Relaxed structures from a DFT study of an adlayer of AlF on Ir(111)

They can include metastable forms and reference structures, such as a clean host or a free molecule. Learned potentials proposed many of the starting structures, and made any amorphous part.

A slab (Al8F8Ir96), relaxed in rev-vdW-DF2 with the first 64 atoms held:
112
Lattice="10.9144 0 0 -5.4572 9.4522 0 0 0 27.5" pbc="T T F"
Ir 1.364 0.788 6
Ir 4.093 0.788 6
Ir 6.822 0.788 6
Ir 9.55 0.788 6
Ir 0 3.151 6
Ir 2.729 3.151 6
Ir 5.457 3.151 6
Ir 8.186 3.151 6
Ir -1.364 5.514 6
Ir 1.364 5.514 6
Ir 4.093 5.514 6
Ir 6.822 5.514 6
Ir -2.729 7.877 6
Ir 0 7.877 6
Ir 2.729 7.877 6
Ir 5.457 7.877 6
Ir 0 0 8.228
Ir 2.729 0 8.228
Ir 5.457 0 8.228
Ir 8.186 0 8.228
Ir -1.364 2.363 8.228
Ir 1.364 2.363 8.228
Ir 4.093 2.363 8.228
Ir 6.822 2.363 8.228
Ir -2.729 4.726 8.228
Ir 0 4.726 8.228
Ir 2.729 4.726 8.228
Ir 5.457 4.726 8.228
Ir -4.093 7.089 8.228
Ir -1.364 7.089 8.228
Ir 1.364 7.089 8.228
Ir 4.093 7.089 8.228
Ir 0 1.575 10.456
Ir 2.729 1.575 10.456
Ir 5.457 1.575 10.456
Ir 8.186 1.575 10.456
Ir -1.364 3.938 10.456
Ir 1.364 3.938 10.456
Ir 4.093 3.938 10.456
Ir 6.822 3.938 10.456
Ir -2.729 6.301 10.456
Ir 0 6.301 10.456
Ir 2.729 6.301 10.456
Ir 5.457 6.301 10.456
Ir -4.093 8.665 10.456
Ir -1.364 8.665 10.456
Ir 1.364 8.665 10.456
Ir 4.093 8.665 10.456
Ir 1.364 0.788 12.684
Ir 4.093 0.788 12.684
Ir 6.822 0.788 12.684
Ir 9.55 0.788 12.684
Ir 0 3.151 12.684
Ir 2.729 3.151 12.684
Ir 5.457 3.151 12.684
Ir 8.186 3.151 12.684
Ir -1.364 5.514 12.684
Ir 1.364 5.514 12.684
Ir 4.093 5.514 12.684
Ir 6.822 5.514 12.684
Ir -2.729 7.877 12.684
Ir 0 7.877 12.684
Ir 2.729 7.877 12.684
Ir 5.457 7.877 12.684
Ir 5.474 0.006 14.89
Ir 9.537 2.348 14.906
Ir 1.371 2.358 14.88
Ir 4.11 2.369 14.89
Ir 0.007 4.721 14.88
Ir 2.745 4.732 14.89
Ir 8.173 4.711 14.906
Ir -1.357 7.084 14.88
Ir 1.381 7.096 14.89
Ir 6.808 7.074 14.906
Ir -2.722 9.447 14.88
Ir 5.444 9.437 14.906
Ir 8.209 0.008 14.954
Ir 6.844 2.371 14.954
Ir 5.48 4.734 14.954
Ir 4.116 7.097 14.954
Ir 5.392 1.531 17.105
Ir 0.064 1.59 17.117
Ir 2.744 1.57 17.06
Ir 1.379 3.933 17.06
Ir 4.028 3.894 17.105
Ir -1.3 3.953 17.117
Ir -2.664 6.316 17.117
Ir 0.015 6.296 17.06
Ir 2.664 6.257 17.105
Ir 1.299 8.62 17.105
Ir -4.029 8.679 17.117
Ir -1.35 8.659 17.06
Ir 8.181 1.557 17.346
Ir 6.816 3.919 17.345
Ir 5.452 6.283 17.346
Ir 4.087 8.646 17.347
Al 0.23 0.108 19.075
Al 6.5 2.142 19.148
Al -1.134 2.471 19.075
Al 5.137 4.507 19.146
Al -2.498 4.834 19.074
Al 3.772 6.869 19.147
Al -3.862 7.197 19.076
Al 2.409 9.232 19.147
F -0.482 1.272 20.349
F -1.846 3.636 20.349
F -3.212 5.999 20.35
F -4.574 8.362 20.349
F 6.995 0.852 20.381
F 5.632 3.214 20.381
F 4.268 5.579 20.382
F 2.903 7.942 20.382

A slab (Al8F8Ir96), relaxed in rev-vdW-DF2 with the first 64 atoms held:
112
Lattice="10.9144 0 0 -5.4572 9.4522 0 0 0 27.5" pbc="T T F"
Ir 1.364 0.788 6
Ir 4.093 0.788 6
Ir 6.822 0.788 6
Ir 9.55 0.788 6
Ir 0 3.151 6
Ir 2.729 3.151 6
Ir 5.457 3.151 6
Ir 8.186 3.151 6
Ir -1.364 5.514 6
Ir 1.364 5.514 6
Ir 4.093 5.514 6
Ir 6.822 5.514 6
Ir -2.729 7.877 6
Ir 0 7.877 6
Ir 2.729 7.877 6
Ir 5.457 7.877 6
Ir 0 0 8.228
Ir 2.729 0 8.228
Ir 5.457 0 8.228
Ir 8.186 0 8.228
Ir -1.364 2.363 8.228
Ir 1.364 2.363 8.228
Ir 4.093 2.363 8.228
Ir 6.822 2.363 8.228
Ir -2.729 4.726 8.228
Ir 0 4.726 8.228
Ir 2.729 4.726 8.228
Ir 5.457 4.726 8.228
Ir -4.093 7.089 8.228
Ir -1.364 7.089 8.228
Ir 1.364 7.089 8.228
Ir 4.093 7.089 8.228
Ir 0 1.575 10.456
Ir 2.729 1.575 10.456
Ir 5.457 1.575 10.456
Ir 8.186 1.575 10.456
Ir -1.364 3.938 10.456
Ir 1.364 3.938 10.456
Ir 4.093 3.938 10.456
Ir 6.822 3.938 10.456
Ir -2.729 6.301 10.456
Ir 0 6.301 10.456
Ir 2.729 6.301 10.456
Ir 5.457 6.301 10.456
Ir -4.093 8.665 10.456
Ir -1.364 8.665 10.456
Ir 1.364 8.665 10.456
Ir 4.093 8.665 10.456
Ir 1.364 0.788 12.684
Ir 4.093 0.788 12.684
Ir 6.822 0.788 12.684
Ir 9.55 0.788 12.684
Ir 0 3.151 12.684
Ir 2.729 3.151 12.684
Ir 5.457 3.151 12.684
Ir 8.186 3.151 12.684
Ir -1.364 5.514 12.684
Ir 1.364 5.514 12.684
Ir 4.093 5.514 12.684
Ir 6.822 5.514 12.684
Ir -2.729 7.877 12.684
Ir 0 7.877 12.684
Ir 2.729 7.877 12.684
Ir 5.457 7.877 12.684
Ir 5.455 0.001 14.887
Ir 10.912 0.002 14.887
Ir -1.351 2.356 14.932
Ir 1.362 2.364 14.887
Ir 4.106 2.356 14.932
Ir 6.819 2.364 14.887
Ir 0.013 4.718 14.932
Ir 2.726 4.727 14.887
Ir 5.47 4.718 14.932
Ir 8.184 4.727 14.887
Ir -4.08 7.082 14.932
Ir -1.366 7.09 14.887
Ir 1.377 7.082 14.932
Ir 4.091 7.09 14.887
Ir -2.716 9.445 14.933
Ir 2.741 9.444 14.932
Ir 0.05 1.547 17.129
Ir 5.507 1.547 17.128
Ir 1.414 3.91 17.129
Ir 6.871 3.909 17.128
Ir -2.679 6.273 17.128
Ir 2.778 6.273 17.128
Ir -1.315 8.636 17.128
Ir 4.143 8.636 17.128
Ir 2.706 1.588 17.166
Ir 8.163 1.588 17.165
Ir -1.387 3.951 17.165
Ir 4.07 3.951 17.166
Ir -0.022 6.314 17.165
Ir 5.435 6.314 17.165
Ir -4.115 8.678 17.165
Ir 1.342 8.677 17.166
Al -1.289 2.32 19.055
Al 4.169 2.319 19.056
Al 0.074 4.683 19.055
Al 5.533 4.682 19.055
Al -4.018 7.046 19.055
Al 1.439 7.046 19.055
Al -2.653 9.408 19.055
Al 2.803 9.409 19.055
F 3.592 1.077 20.306
F 9.046 1.079 20.305
F -0.502 3.441 20.305
F 4.954 3.441 20.305
F 0.861 5.804 20.305
F 6.319 5.804 20.305
F -3.229 8.166 20.305
F 2.225 8.167 20.306

A slab (Al8F8Ir96), relaxed in rev-vdW-DF2 with the first 64 atoms held:
112
Lattice="10.9144 0 0 -5.4572 9.4522 0 0 0 27.5" pbc="T T F"
Ir 1.364 0.788 6
Ir 4.093 0.788 6
Ir 6.822 0.788 6
Ir 9.55 0.788 6
Ir 0 3.151 6
Ir 2.729 3.151 6
Ir 5.457 3.151 6
Ir 8.186 3.151 6
Ir -1.364 5.514 6
Ir 1.364 5.514 6
Ir 4.093 5.514 6
Ir 6.822 5.514 6
Ir -2.729 7.877 6
Ir 0 7.877 6
Ir 2.729 7.877 6
Ir 5.457 7.877 6
Ir 0 0 8.228
Ir 2.729 0 8.228
Ir 5.457 0 8.228
Ir 8.186 0 8.228
Ir -1.364 2.363 8.228
Ir 1.364 2.363 8.228
Ir 4.093 2.363 8.228
Ir 6.822 2.363 8.228
Ir -2.729 4.726 8.228
Ir 0 4.726 8.228
Ir 2.729 4.726 8.228
Ir 5.457 4.726 8.228
Ir -4.093 7.089 8.228
Ir -1.364 7.089 8.228
Ir 1.364 7.089 8.228
Ir 4.093 7.089 8.228
Ir 0 1.575 10.456
Ir 2.729 1.575 10.456
Ir 5.457 1.575 10.456
Ir 8.186 1.575 10.456
Ir -1.364 3.938 10.456
Ir 1.364 3.938 10.456
Ir 4.093 3.938 10.456
Ir 6.822 3.938 10.456
Ir -2.729 6.301 10.456
Ir 0 6.301 10.456
Ir 2.729 6.301 10.456
Ir 5.457 6.301 10.456
Ir -4.093 8.665 10.456
Ir -1.364 8.665 10.456
Ir 1.364 8.665 10.456
Ir 4.093 8.665 10.456
Ir 1.364 0.788 12.684
Ir 4.093 0.788 12.684
Ir 6.822 0.788 12.684
Ir 9.55 0.788 12.684
Ir 0 3.151 12.684
Ir 2.729 3.151 12.684
Ir 5.457 3.151 12.684
Ir 8.186 3.151 12.684
Ir -1.364 5.514 12.684
Ir 1.364 5.514 12.684
Ir 4.093 5.514 12.684
Ir 6.822 5.514 12.684
Ir -2.729 7.877 12.684
Ir 0 7.877 12.684
Ir 2.729 7.877 12.684
Ir 5.457 7.877 12.684
Ir 0.021 0.001 14.918
Ir 5.457 0 14.931
Ir -1.336 2.363 14.905
Ir 1.368 2.357 14.936
Ir 4.089 2.352 14.934
Ir 6.815 2.371 14.893
Ir -2.72 4.712 14.904
Ir 0.011 4.705 14.903
Ir 2.733 4.707 14.913
Ir 5.457 4.714 14.897
Ir -4.084 7.105 14.921
Ir -1.37 7.094 14.891
Ir 1.374 7.093 14.887
Ir 4.11 7.088 14.878
Ir -2.72 9.448 14.942
Ir 2.727 9.435 14.88
Ir 8.209 1.551 17.044
Ir -1.36 3.932 17.076
Ir 4.112 3.947 17.079
Ir 6.829 3.976 17.143
Ir -2.699 6.252 17.13
Ir 0.03 6.287 17.073
Ir 2.752 6.306 17.116
Ir 5.439 6.267 17.137
Ir 1.384 8.653 17.08
Ir 4.098 8.654 17.107
Ir 2.744 1.566 17.228
Ir 5.465 1.574 17.21
Ir -1.333 8.649 17.233
Ir -4.087 8.668 17.159
Ir -0.032 1.551 17.275
Ir 1.376 3.972 17.276
Al 6.983 2.398 18.988
Al 4.134 0.77 19.122
Al 9.316 0.767 19.109
Al 1.349 2.359 19.125
Al 1.386 5.695 19.118
Al -1.256 6.959 19.083
Al 6.848 7 19.059
Al 3.945 7.223 19.208
F 8.165 1.794 20.255
F 0.007 6.286 20.26
F 2.706 6.304 20.278
F 5.483 6.947 20.265
F -2.674 7.053 20.287
F 3.733 8.817 20.254
F 4.273 0.689 20.785
F 1.262 2.409 20.794

A slab (Al10F10Ir96), relaxed in rev-vdW-DF2 with the first 64 atoms held:
116
Lattice="10.9144 0 0 -5.4572 9.4522 0 0 0 27.5" pbc="T T F"
Ir 1.364 0.788 6
Ir 4.093 0.788 6
Ir 6.822 0.788 6
Ir 9.55 0.788 6
Ir 0 3.151 6
Ir 2.729 3.151 6
Ir 5.457 3.151 6
Ir 8.186 3.151 6
Ir -1.364 5.514 6
Ir 1.364 5.514 6
Ir 4.093 5.514 6
Ir 6.822 5.514 6
Ir -2.729 7.877 6
Ir 0 7.877 6
Ir 2.729 7.877 6
Ir 5.457 7.877 6
Ir 0 0 8.228
Ir 2.729 0 8.228
Ir 5.457 0 8.228
Ir 8.186 0 8.228
Ir -1.364 2.363 8.228
Ir 1.364 2.363 8.228
Ir 4.093 2.363 8.228
Ir 6.822 2.363 8.228
Ir -2.729 4.726 8.228
Ir 0 4.726 8.228
Ir 2.729 4.726 8.228
Ir 5.457 4.726 8.228
Ir -4.093 7.089 8.228
Ir -1.364 7.089 8.228
Ir 1.364 7.089 8.228
Ir 4.093 7.089 8.228
Ir 0 1.575 10.456
Ir 2.729 1.575 10.456
Ir 5.457 1.575 10.456
Ir 8.186 1.575 10.456
Ir -1.364 3.938 10.456
Ir 1.364 3.938 10.456
Ir 4.093 3.938 10.456
Ir 6.822 3.938 10.456
Ir -2.729 6.301 10.456
Ir 0 6.301 10.456
Ir 2.729 6.301 10.456
Ir 5.457 6.301 10.456
Ir -4.093 8.665 10.456
Ir -1.364 8.665 10.456
Ir 1.364 8.665 10.456
Ir 4.093 8.665 10.456
Ir 1.364 0.788 12.684
Ir 4.093 0.788 12.684
Ir 6.822 0.788 12.684
Ir 9.55 0.788 12.684
Ir 0 3.151 12.684
Ir 2.729 3.151 12.684
Ir 5.457 3.151 12.684
Ir 8.186 3.151 12.684
Ir -1.364 5.514 12.684
Ir 1.364 5.514 12.684
Ir 4.093 5.514 12.684
Ir 6.822 5.514 12.684
Ir -2.729 7.877 12.684
Ir 0 7.877 12.684
Ir 2.729 7.877 12.684
Ir 5.457 7.877 12.684
Ir -1.352 2.364 14.935
Ir 1.347 2.362 14.899
Ir 4.1 2.359 14.873
Ir 6.838 2.367 14.879
Ir -2.717 4.73 14.932
Ir 0.001 4.72 14.912
Ir 2.728 4.716 14.912
Ir 5.468 4.744 14.893
Ir -4.084 7.096 14.947
Ir -1.37 7.064 14.896
Ir 1.361 7.082 14.912
Ir 4.106 7.091 14.944
Ir -5.442 9.445 14.945
Ir -2.738 9.439 14.869
Ir 2.755 9.444 14.894
Ir 0.005 9.45 14.873
Ir 2.765 1.583 17.045
Ir -1.326 8.67 17.046
Ir 5.491 1.581 17.064
Ir 8.133 1.554 17.103
Ir 4.137 3.903 17.132
Ir 6.789 3.893 17.102
Ir 2.727 6.288 17.147
Ir 1.365 8.697 17.138
Ir 0.015 1.569 17.186
Ir 1.414 3.901 17.199
Ir -2.713 6.298 17.195
Ir 0.002 6.333 17.19
Ir 5.454 6.262 17.222
Ir 4.062 8.667 17.23
Ir -1.348 3.932 17.313
Ir -4.035 8.684 17.345
Al 3.059 0.177 19.044
Al 9.328 2.215 19.109
Al 2.78 2.983 19.078
Al 7.965 4.574 19.112
Al 0.2 4.825 19.075
Al 4.043 5.46 19.105
Al 2.661 7.837 19.109
Al -0.119 7.97 19.078
Al 6.746 7.006 19.159
Al 5.367 9.394 19.16
F 2.761 1.554 20.279
F 8.363 3.23 20.32
F 3.453 4.175 20.314
F 3.588 6.783 20.333
F 1.248 7.942 20.317
F -1.355 8.685 20.28
F 10.014 1.069 20.388
F 7.311 5.74 20.39
F 5.988 8.161 20.426
F 0.146 4.792 20.755

A slab (Al10F10Ir96), relaxed in rev-vdW-DF2 with the first 64 atoms held:
116
Lattice="10.9144 0 0 -5.4572 9.4522 0 0 0 27.5" pbc="T T F"
Ir 1.364 0.788 6
Ir 4.093 0.788 6
Ir 6.822 0.788 6
Ir 9.55 0.788 6
Ir 0 3.151 6
Ir 2.729 3.151 6
Ir 5.457 3.151 6
Ir 8.186 3.151 6
Ir -1.364 5.514 6
Ir 1.364 5.514 6
Ir 4.093 5.514 6
Ir 6.822 5.514 6
Ir -2.729 7.877 6
Ir 0 7.877 6
Ir 2.729 7.877 6
Ir 5.457 7.877 6
Ir 0 0 8.228
Ir 2.729 0 8.228
Ir 5.457 0 8.228
Ir 8.186 0 8.228
Ir -1.364 2.363 8.228
Ir 1.364 2.363 8.228
Ir 4.093 2.363 8.228
Ir 6.822 2.363 8.228
Ir -2.729 4.726 8.228
Ir 0 4.726 8.228
Ir 2.729 4.726 8.228
Ir 5.457 4.726 8.228
Ir -4.093 7.089 8.228
Ir -1.364 7.089 8.228
Ir 1.364 7.089 8.228
Ir 4.093 7.089 8.228
Ir 0 1.575 10.456
Ir 2.729 1.575 10.456
Ir 5.457 1.575 10.456
Ir 8.186 1.575 10.456
Ir -1.364 3.938 10.456
Ir 1.364 3.938 10.456
Ir 4.093 3.938 10.456
Ir 6.822 3.938 10.456
Ir -2.729 6.301 10.456
Ir 0 6.301 10.456
Ir 2.729 6.301 10.456
Ir 5.457 6.301 10.456
Ir -4.093 8.665 10.456
Ir -1.364 8.665 10.456
Ir 1.364 8.665 10.456
Ir 4.093 8.665 10.456
Ir 1.364 0.788 12.684
Ir 4.093 0.788 12.684
Ir 6.822 0.788 12.684
Ir 9.55 0.788 12.684
Ir 0 3.151 12.684
Ir 2.729 3.151 12.684
Ir 5.457 3.151 12.684
Ir 8.186 3.151 12.684
Ir -1.364 5.514 12.684
Ir 1.364 5.514 12.684
Ir 4.093 5.514 12.684
Ir 6.822 5.514 12.684
Ir -2.729 7.877 12.684
Ir 0 7.877 12.684
Ir 2.729 7.877 12.684
Ir 5.457 7.877 12.684
Ir 5.466 0.003 14.882
Ir 8.201 0.004 14.933
Ir 10.911 0.003 14.915
Ir -1.353 2.368 14.936
Ir 1.365 2.36 14.89
Ir 4.096 2.374 14.895
Ir 6.834 2.371 14.934
Ir -2.723 4.716 14.919
Ir -0.003 4.725 14.886
Ir 2.737 4.722 14.912
Ir 5.464 4.723 14.946
Ir -1.375 7.082 14.864
Ir 1.387 7.083 14.884
Ir 4.104 7.084 14.948
Ir 6.817 7.08 14.91
Ir -2.73 9.429 14.855
Ir 2.767 1.503 17.04
Ir -0.011 6.374 17.046
Ir -1.362 8.658 17.042
Ir 5.43 1.545 17.149
Ir 1.38 3.94 17.096
Ir -2.683 6.319 17.145
Ir 1.335 8.643 17.143
Ir -4.044 8.674 17.139
Ir 0.049 1.579 17.211
Ir 8.167 1.559 17.215
Ir 6.81 3.923 17.205
Ir 2.706 6.288 17.195
Ir 5.46 6.292 17.217
Ir 4.086 8.654 17.226
Ir 4.048 3.892 17.336
Ir -1.325 3.959 17.288
Al 2.338 2.775 19.008
Al 0.314 5.038 18.992
Al 6.714 0.717 19.1
Al 9.471 2.29 19.145
Al 8.141 4.698 19.13
Al -3.984 7.138 19.08
Al 2.688 7.855 19.119
Al -5.418 9.448 19.106
Al 5.501 3.162 19.161
Al 4.178 5.561 19.169
F -4.712 8.281 20.344
F 10.141 1.094 20.374
F 6.101 1.922 20.37
F 8.647 3.406 20.379
F 5.007 4.455 20.409
F -3.365 5.934 20.35
F 3.486 6.752 20.386
F 1.985 9.024 20.357
F 2.359 2.581 20.668
F 0.305 5.218 20.654

A slab (Al10F10Ir96), relaxed in rev-vdW-DF2 with the first 64 atoms held:
116
Lattice="10.9144 0 0 -5.4572 9.4522 0 0 0 27.5" pbc="T T F"
Ir 1.364 0.788 6
Ir 4.093 0.788 6
Ir 6.822 0.788 6
Ir 9.55 0.788 6
Ir 0 3.151 6
Ir 2.729 3.151 6
Ir 5.457 3.151 6
Ir 8.186 3.151 6
Ir -1.364 5.514 6
Ir 1.364 5.514 6
Ir 4.093 5.514 6
Ir 6.822 5.514 6
Ir -2.729 7.877 6
Ir 0 7.877 6
Ir 2.729 7.877 6
Ir 5.457 7.877 6
Ir 0 0 8.228
Ir 2.729 0 8.228
Ir 5.457 0 8.228
Ir 8.186 0 8.228
Ir -1.364 2.363 8.228
Ir 1.364 2.363 8.228
Ir 4.093 2.363 8.228
Ir 6.822 2.363 8.228
Ir -2.729 4.726 8.228
Ir 0 4.726 8.228
Ir 2.729 4.726 8.228
Ir 5.457 4.726 8.228
Ir -4.093 7.089 8.228
Ir -1.364 7.089 8.228
Ir 1.364 7.089 8.228
Ir 4.093 7.089 8.228
Ir 0 1.575 10.456
Ir 2.729 1.575 10.456
Ir 5.457 1.575 10.456
Ir 8.186 1.575 10.456
Ir -1.364 3.938 10.456
Ir 1.364 3.938 10.456
Ir 4.093 3.938 10.456
Ir 6.822 3.938 10.456
Ir -2.729 6.301 10.456
Ir 0 6.301 10.456
Ir 2.729 6.301 10.456
Ir 5.457 6.301 10.456
Ir -4.093 8.665 10.456
Ir -1.364 8.665 10.456
Ir 1.364 8.665 10.456
Ir 4.093 8.665 10.456
Ir 1.364 0.788 12.684
Ir 4.093 0.788 12.684
Ir 6.822 0.788 12.684
Ir 9.55 0.788 12.684
Ir 0 3.151 12.684
Ir 2.729 3.151 12.684
Ir 5.457 3.151 12.684
Ir 8.186 3.151 12.684
Ir -1.364 5.514 12.684
Ir 1.364 5.514 12.684
Ir 4.093 5.514 12.684
Ir 6.822 5.514 12.684
Ir -2.729 7.877 12.684
Ir 0 7.877 12.684
Ir 2.729 7.877 12.684
Ir 5.457 7.877 12.684
Ir 0.002 0.005 14.926
Ir 8.204 0.005 14.931
Ir -1.345 2.368 14.948
Ir 1.364 2.357 14.897
Ir 4.1 2.373 14.875
Ir 6.841 2.368 14.93
Ir -2.721 4.716 14.922
Ir 0 4.716 14.896
Ir 2.733 4.723 14.899
Ir 5.467 4.726 14.943
Ir -1.377 7.081 14.867
Ir 1.382 7.082 14.877
Ir 4.103 7.087 14.944
Ir 6.82 7.082 14.916
Ir -2.736 9.437 14.867
Ir 0.006 9.45 14.874
Ir 2.802 1.513 17.046
Ir -0.012 6.371 17.044
Ir -1.36 8.655 17.045
Ir 5.433 1.543 17.132
Ir 1.401 3.943 17.113
Ir 1.332 8.64 17.132
Ir 8.167 1.556 17.211
Ir 4.074 3.911 17.182
Ir 6.808 3.92 17.216
Ir -2.684 6.314 17.158
Ir 2.701 6.282 17.184
Ir 5.459 6.292 17.229
Ir 4.077 8.649 17.213
Ir -4.044 8.67 17.159
Ir 0.049 1.57 17.303
Ir -1.33 3.956 17.301
Al 1.805 2.438 18.999
Al 0.309 5.049 18.997
Al 6.695 0.709 19.09
Al 5.394 3.104 19.11
Al 8.117 4.679 19.143
Al 4.097 5.511 19.126
Al -4.004 7.117 19.094
Al 2.662 7.837 19.11
Al 5.401 9.379 19.142
Al 9.42 2.263 19.175
F 6.04 1.9 20.346
F 1.94 8.998 20.346
F 9.99 1 20.398
F 8.617 3.389 20.399
F 4.811 4.341 20.366
F 7.498 5.898 20.365
F 3.445 6.717 20.365
F 6.146 8.233 20.365
F 1.972 2.32 20.659
F 0.293 5.256 20.656

A slab (Al12F12Ir96), relaxed in rev-vdW-DF2 with the first 64 atoms held:
120
Lattice="10.9144 0 0 -5.4572 9.4522 0 0 0 27.5" pbc="T T F"
Ir 1.364 0.788 6
Ir 4.093 0.788 6
Ir 6.822 0.788 6
Ir 9.55 0.788 6
Ir 0 3.151 6
Ir 2.729 3.151 6
Ir 5.457 3.151 6
Ir 8.186 3.151 6
Ir -1.364 5.514 6
Ir 1.364 5.514 6
Ir 4.093 5.514 6
Ir 6.822 5.514 6
Ir -2.729 7.877 6
Ir 0 7.877 6
Ir 2.729 7.877 6
Ir 5.457 7.877 6
Ir 0 0 8.228
Ir 2.729 0 8.228
Ir 5.457 0 8.228
Ir 8.186 0 8.228
Ir -1.364 2.363 8.228
Ir 1.364 2.363 8.228
Ir 4.093 2.363 8.228
Ir 6.822 2.363 8.228
Ir -2.729 4.726 8.228
Ir 0 4.726 8.228
Ir 2.729 4.726 8.228
Ir 5.457 4.726 8.228
Ir -4.093 7.089 8.228
Ir -1.364 7.089 8.228
Ir 1.364 7.089 8.228
Ir 4.093 7.089 8.228
Ir 0 1.575 10.456
Ir 2.729 1.575 10.456
Ir 5.457 1.575 10.456
Ir 8.186 1.575 10.456
Ir -1.364 3.938 10.456
Ir 1.364 3.938 10.456
Ir 4.093 3.938 10.456
Ir 6.822 3.938 10.456
Ir -2.729 6.301 10.456
Ir 0 6.301 10.456
Ir 2.729 6.301 10.456
Ir 5.457 6.301 10.456
Ir -4.093 8.665 10.456
Ir -1.364 8.665 10.456
Ir 1.364 8.665 10.456
Ir 4.093 8.665 10.456
Ir 1.364 0.788 12.684
Ir 4.093 0.788 12.684
Ir 6.822 0.788 12.684
Ir 9.55 0.788 12.684
Ir 0 3.151 12.684
Ir 2.729 3.151 12.684
Ir 5.457 3.151 12.684
Ir 8.186 3.151 12.684
Ir -1.364 5.514 12.684
Ir 1.364 5.514 12.684
Ir 4.093 5.514 12.684
Ir 6.822 5.514 12.684
Ir -2.729 7.877 12.684
Ir 0 7.877 12.684
Ir 2.729 7.877 12.684
Ir 5.457 7.877 12.684
Ir 2.727 0.001 14.863
Ir 8.181 0.003 14.947
Ir 10.91 0.002 14.93
Ir 1.361 2.365 14.93
Ir 4.091 2.364 14.863
Ir 6.841 2.352 14.881
Ir 9.545 2.366 14.947
Ir -2.709 4.715 14.881
Ir -0.005 4.729 14.947
Ir 2.725 4.728 14.93
Ir 5.455 4.727 14.863
Ir -1.345 7.078 14.881
Ir 1.36 7.092 14.947
Ir 4.089 7.091 14.93
Ir 6.82 7.09 14.863
Ir 0.019 9.441 14.881
Ir 2.768 1.552 17.143
Ir 5.442 1.584 17.057
Ir 4.132 3.916 17.143
Ir 6.806 3.947 17.057
Ir -2.744 6.31 17.057
Ir 5.497 6.278 17.143
Ir -4.054 8.642 17.143
Ir -1.379 8.673 17.057
Ir 0.042 1.551 17.215
Ir 1.407 3.914 17.215
Ir 2.771 6.277 17.215
Ir 4.135 8.64 17.215
Ir 8.19 1.573 17.33
Ir -1.36 3.936 17.33
Ir 0.005 6.299 17.33
Ir 1.368 8.662 17.33
Al 5.199 0.149 19.032
Al 6.566 2.511 19.032
Al 7.928 4.875 19.033
Al -1.62 7.237 19.032
Al 1.463 0.731 19.095
Al 2.827 3.094 19.095
Al 4.191 5.457 19.095
Al 5.555 7.82 19.095
Al -1.18 2.256 19.188
Al 0.185 4.62 19.188
Al 1.549 6.982 19.188
Al 2.914 9.346 19.188
F 5.867 1.339 20.319
F 7.231 3.702 20.319
F -2.318 6.064 20.319
F -0.954 8.428 20.319
F 2.169 1.899 20.364
F 3.533 4.262 20.363
F 4.897 6.625 20.364
F -4.653 8.988 20.363
F 9.154 1.016 20.453
F -0.398 3.38 20.451
F 0.968 5.742 20.453
F 2.331 8.106 20.451

A slab (Al12F12Ir96), relaxed in rev-vdW-DF2 with the first 64 atoms held:
120
Lattice="10.9144 0 0 -5.4572 9.4522 0 0 0 27.5" pbc="T T F"
Ir 1.364 0.788 6
Ir 4.093 0.788 6
Ir 6.822 0.788 6
Ir 9.55 0.788 6
Ir 0 3.151 6
Ir 2.729 3.151 6
Ir 5.457 3.151 6
Ir 8.186 3.151 6
Ir -1.364 5.514 6
Ir 1.364 5.514 6
Ir 4.093 5.514 6
Ir 6.822 5.514 6
Ir -2.729 7.877 6
Ir 0 7.877 6
Ir 2.729 7.877 6
Ir 5.457 7.877 6
Ir 0 0 8.228
Ir 2.729 0 8.228
Ir 5.457 0 8.228
Ir 8.186 0 8.228
Ir -1.364 2.363 8.228
Ir 1.364 2.363 8.228
Ir 4.093 2.363 8.228
Ir 6.822 2.363 8.228
Ir -2.729 4.726 8.228
Ir 0 4.726 8.228
Ir 2.729 4.726 8.228
Ir 5.457 4.726 8.228
Ir -4.093 7.089 8.228
Ir -1.364 7.089 8.228
Ir 1.364 7.089 8.228
Ir 4.093 7.089 8.228
Ir 0 1.575 10.456
Ir 2.729 1.575 10.456
Ir 5.457 1.575 10.456
Ir 8.186 1.575 10.456
Ir -1.364 3.938 10.456
Ir 1.364 3.938 10.456
Ir 4.093 3.938 10.456
Ir 6.822 3.938 10.456
Ir -2.729 6.301 10.456
Ir 0 6.301 10.456
Ir 2.729 6.301 10.456
Ir 5.457 6.301 10.456
Ir -4.093 8.665 10.456
Ir -1.364 8.665 10.456
Ir 1.364 8.665 10.456
Ir 4.093 8.665 10.456
Ir 1.364 0.788 12.684
Ir 4.093 0.788 12.684
Ir 6.822 0.788 12.684
Ir 9.55 0.788 12.684
Ir 0 3.151 12.684
Ir 2.729 3.151 12.684
Ir 5.457 3.151 12.684
Ir 8.186 3.151 12.684
Ir -1.364 5.514 12.684
Ir 1.364 5.514 12.684
Ir 4.093 5.514 12.684
Ir 6.822 5.514 12.684
Ir -2.729 7.877 12.684
Ir 0 7.877 12.684
Ir 2.729 7.877 12.684
Ir 5.457 7.877 12.684
Ir 2.73 0.003 14.938
Ir 5.459 0.008 14.939
Ir 8.183 0.008 14.883
Ir 1.391 2.361 14.861
Ir 6.821 2.363 14.941
Ir 9.542 2.361 14.883
Ir -0.01 4.73 14.873
Ir 2.747 4.716 14.877
Ir 5.455 4.728 14.95
Ir 8.18 4.721 14.939
Ir -1.366 7.09 14.934
Ir 1.356 7.096 14.873
Ir 4.108 7.067 14.861
Ir 6.82 7.086 14.938
Ir -5.431 9.437 14.86
Ir 4.09 2.365 14.95
Ir 0.017 1.568 17.006
Ir 4.107 8.653 17.006
Ir 1.344 3.947 17.05
Ir 2.711 6.314 17.05
Ir 5.501 1.556 17.218
Ir -1.329 3.914 17.173
Ir 6.86 3.91 17.218
Ir -2.693 6.279 17.223
Ir 0.036 6.281 17.165
Ir -1.327 8.645 17.223
Ir 1.403 8.646 17.173
Ir -4.1 8.669 17.242
Ir 2.717 1.577 17.331
Ir 4.088 3.942 17.31
Ir 5.45 6.311 17.331
Ir 8.279 1.522 17.368
Al 10.023 0.515 19.02
Al 1.046 2.513 19.02
Al 2.456 4.884 19.025
Al 3.804 7.29 19.02
Al -1.291 5.476 19.111
Al 0.07 7.832 19.111
Al 6.806 0.785 19.173
Al 4.236 2.277 19.182
Al 8.181 3.166 19.173
Al 5.604 4.645 19.182
Al -3.966 7.029 19.165
Al -2.612 9.372 19.165
F 0.054 1.545 20.277
F 1.762 3.696 20.301
F 3.138 6.078 20.301
F 4.146 8.633 20.277
F 3.646 1.037 20.442
F 7.4 2.029 20.448
F 4.97 3.432 20.449
F -1.984 4.317 20.405
F 6.382 5.777 20.442
F -0.612 6.654 20.382
F -3.253 8.18 20.434
F 0.727 9.011 20.405
